Relaxed structures: P63/mmc MoTe2(0001) on F-43m BeS(111)B

4 cells of MoTe2(0001) on 4 of BeS(111)B, with [2-1-10] along [10-1]; the film is strained by −3.0% and −3.0% in the plane and +2.5% along its normal. The learned potential PET-MAD placed the film on the substrate, for up to three pairs of terminations. DFT then relaxed up to 6 Å on each side of the interface, with the rest of the substrate held and the rest of the film rigid, and the same atoms of each slab alone.

The strained slab of P63/mmc MoTe2(0001) alone (16 Mo and 32 Te atoms), relaxed in r2SCAN+rVV10:
48
Lattice="6.8798 0 0 -3.4399 5.9581 0 0 0 38.4" pbc="T T F"
Te 1.68 0.966 6.515
Te 5.12 0.966 6.514
Te -0.04 3.946 6.514
Te 3.4 3.945 6.513
Mo 1.679 2.952 8.344
Mo 5.119 2.952 8.344
Mo -0.041 5.93 8.345
Mo 3.399 5.93 8.344
Te 1.679 0.965 10.18
Te 5.12 0.965 10.18
Te -0.04 3.943 10.18
Te 3.399 3.944 10.18
Te 1.67 2.953 13.715
Te 5.11 2.953 13.715
Te -0.05 5.932 13.715
Te 3.39 5.932 13.715
Mo 1.671 0.967 15.55
Mo 5.111 0.967 15.55
Mo -0.049 3.946 15.55
Mo 3.39 3.946 15.55
Te 1.671 2.954 17.385
Te 5.111 2.954 17.385
Te -0.049 5.933 17.385
Te 3.391 5.933 17.385
Te 1.668 0.969 21.025
Te 5.108 0.969 21.025
Te -0.052 3.948 21.025
Te 3.388 3.948 21.025
Mo 1.668 2.955 22.86
Mo 5.108 2.955 22.86
Mo -0.052 5.934 22.86
Mo 3.388 5.934 22.86
Te 1.668 0.97 24.696
Te 5.108 0.97 24.696
Te -0.051 3.949 24.696
Te 3.388 3.949 24.696
Te 1.663 2.953 28.223
Te 5.103 2.953 28.223
Te -0.057 5.932 28.223
Te 3.383 5.932 28.223
Mo 1.662 0.968 30.058
Mo 5.102 0.968 30.058
Mo -0.058 3.947 30.058
Mo 3.382 3.947 30.058
Te 1.665 2.954 31.887
Te 5.105 2.954 31.887
Te -0.055 5.933 31.887
Te 3.385 5.933 31.887

The interface (32 Be, 16 Mo, 32 S and 32 Te atoms), relaxed in r2SCAN+rVV10:
112
Lattice="6.8798 0 0 -3.4399 5.9581 0 0 0 64.8" pbc="T T F"
S 3.459 2.033 6.808
Be 3.447 1.997 8.682
Be 0.004 2.036 9.409
Be -1.67 4.938 9.41
Be 1.678 4.935 9.408
S -3.435 5.955 9.623
S 3.445 0.038 9.68
S 1.755 2.959 9.693
S 5.135 2.96 9.691
Be -1.714 2.978 11.842
Be 1.723 2.978 11.843
Be 0.004 5.957 11.837
Be -3.437 5.956 11.861
S 1.722 0.99 12.5
S 5.165 0.99 12.5
S 0.005 3.972 12.511
S 3.444 3.972 12.501
Be 1.72 0.993 14.626
Be 5.16 0.993 14.626
Be 0 3.972 14.626
Be 3.44 3.972 14.626
S 0 1.986 15.328
S 3.44 1.986 15.328
S -1.72 4.965 15.328
S 1.72 4.965 15.328
Be 0 1.986 17.435
Be 3.44 1.986 17.435
Be -1.72 4.965 17.435
Be 1.72 4.965 17.435
S 0 0 18.137
S 3.44 0 18.137
S -1.72 2.979 18.137
S 1.72 2.979 18.137
Be 0 0 20.243
Be 3.44 0 20.243
Be -1.72 2.979 20.243
Be 1.72 2.979 20.243
S 1.72 0.993 20.945
S 5.16 0.993 20.945
S 0 3.972 20.945
S 3.44 3.972 20.945
Be 1.72 0.993 23.052
Be 5.16 0.993 23.052
Be 0 3.972 23.052
Be 3.44 3.972 23.052
S 0 1.986 23.754
S 3.44 1.986 23.754
S -1.72 4.965 23.754
S 1.72 4.965 23.754
Be 0.001 1.968 25.862
Be 3.441 1.986 25.851
Be -1.736 4.975 25.862
Be 1.737 4.975 25.862
S 0.001 0 26.526
S -1.704 2.988 26.554
S 1.706 2.988 26.555
S 0.001 5.941 26.555
Be 0.001 0 28.635
Be 3.441 0.432 28.581
Be 2.096 2.763 28.582
Be 4.787 2.763 28.58
S 1.703 0.982 29.407
S 5.179 0.983 29.407
S 3.441 3.993 29.407
Te -1.675 4.949 32.749
Te 0.036 1.985 32.751
Te 3.475 1.976 32.754
Te 1.748 4.95 32.751
Mo -1.686 2.967 34.585
Mo 1.758 2.967 34.585
Mo -3.403 5.947 34.572
Mo 0.036 5.95 34.585
Te 0.036 1.972 36.412
Te 3.476 1.976 36.42
Te -1.686 4.956 36.413
Te 1.759 4.956 36.412
Te -1.679 2.967 39.935
Te 1.761 2.967 39.935
Te -3.399 5.946 39.935
Te 0.041 5.946 39.935
Mo 0.041 1.975 41.769
Mo 3.481 1.975 41.769
Mo -1.679 4.954 41.769
Mo 1.761 4.954 41.769
Te -1.679 2.968 43.605
Te 1.761 2.968 43.605
Te -3.399 5.947 43.605
Te 0.041 5.947 43.605
Te 0.039 1.973 47.244
Te 3.478 1.973 47.244
Te -1.681 4.952 47.244
Te 1.758 4.952 47.244
Mo -1.682 2.967 49.079
Mo 1.758 2.967 49.079
Mo -3.402 5.946 49.079
Mo 0.038 5.946 49.079
Te 0.038 1.974 50.915
Te 3.478 1.974 50.915
Te -1.682 4.953 50.915
Te 1.758 4.953 50.915
Te -1.682 2.961 54.443
Te 1.757 2.961 54.443
Te -3.402 5.94 54.443
Te 0.037 5.94 54.443
Mo 0.036 1.968 56.277
Mo 3.476 1.968 56.277
Mo -1.684 4.947 56.277
Mo 1.756 4.947 56.277
Te -1.682 2.963 58.106
Te 1.758 2.963 58.106
Te -3.402 5.942 58.106
Te 0.038 5.942 58.106
